Relaxed point defects in Mg2MnN2 (Immm)

Each is one defect in a periodic cell, named by the atoms that it adds and removes. Nearby atoms may have rearranged, and its site needn't be the most stable one. Unless it was free, the lattice is the bulk crystal's, which may come from another functional.

One Mg vacancy (Mg31Mn16N32, net moment 0.1 μB), relaxed in r2SCAN+rVV10:
79
Lattice="2.9503 0 -9.0782 -5.892 8.4432 0.0028 5.892 8.4432 -0.0028" pbc="T T T"
Mn 0.004 4.22 -9.076
Mn 2.95 4.215 -9.076
Mn 5.896 4.222 -9.078
Mn -2.941 8.443 -9.054
Mn 2.95 12.669 -9.076
N -1.43 8.443 -7.817
N 7.331 8.443 -7.817
N 1.473 4.221 -7.737
N 4.426 4.223 -7.738
N 1.468 8.443 -7.742
N 4.432 8.443 -7.74
N 1.473 12.665 -7.737
N 4.426 12.663 -7.738
Mg 1.448 6.349 -7.426
Mg 4.45 6.35 -7.425
Mg 1.448 10.537 -7.426
Mg 4.45 10.536 -7.425
Mg 1.551 2.045 -7.341
Mg -1.546 6.397 -7.342
Mg -1.546 10.489 -7.342
Mg 1.551 14.84 -7.342
Mg 0.003 4.221 -6.211
Mg 2.949 4.279 -6.22
Mg -0.104 8.443 -6.204
Mg 2.948 8.443 -6.224
Mg 6.002 8.443 -6.202
Mg 2.949 12.607 -6.22
Mg 0.003 12.665 -6.211
N -0.012 6.337 -5.882
N 5.907 6.338 -5.881
N 2.948 6.353 -5.894
N -0.011 10.549 -5.882
N 2.948 10.532 -5.894
N 5.907 10.548 -5.881
N 2.947 2.27 -5.819
N 2.947 14.615 -5.819
Mn 1.498 2.147 -4.527
Mn -1.494 6.294 -4.529
Mn 1.465 6.34 -4.54
Mn 4.43 6.343 -4.538
Mn 1.465 10.545 -4.54
Mn 4.43 10.542 -4.538
Mn -1.493 10.592 -4.529
Mn 1.497 14.739 -4.527
N -0.006 2.109 -3.182
N -2.942 6.321 -3.169
N 0.009 6.321 -3.189
N 2.946 6.328 -3.199
N -2.942 10.564 -3.169
N 0.01 10.563 -3.189
N 2.946 10.556 -3.199
N -0.006 14.775 -3.182
Mg 0.001 4.215 -2.881
Mg 2.947 4.224 -2.878
Mg -2.942 8.442 -2.933
Mg 0.001 8.442 -2.901
Mg 2.944 8.442 -2.889
Mg 5.893 8.442 -2.877
Mg 0.001 12.669 -2.881
Mg 2.947 12.66 -2.878
Mg -1.468 6.335 -1.659
Mg 1.47 6.333 -1.66
Mg -1.468 10.549 -1.659
Mg 1.471 10.551 -1.66
Mg 1.474 2.101 -1.649
Mg 4.417 6.338 -1.65
Mg 4.417 10.546 -1.65
Mg 1.474 14.783 -1.649
N -4.414 8.442 -1.376
N -1.456 8.442 -1.381
N 1.455 8.442 -1.377
N 4.412 8.442 -1.375
N -1.473 4.216 -1.347
N 1.471 4.218 -1.348
N -1.473 12.668 -1.346
N 1.471 12.666 -1.348
Mn -2.946 8.443 -0.034
Mn -0.001 8.443 -0.02
Mn 2.946 8.442 -0.029
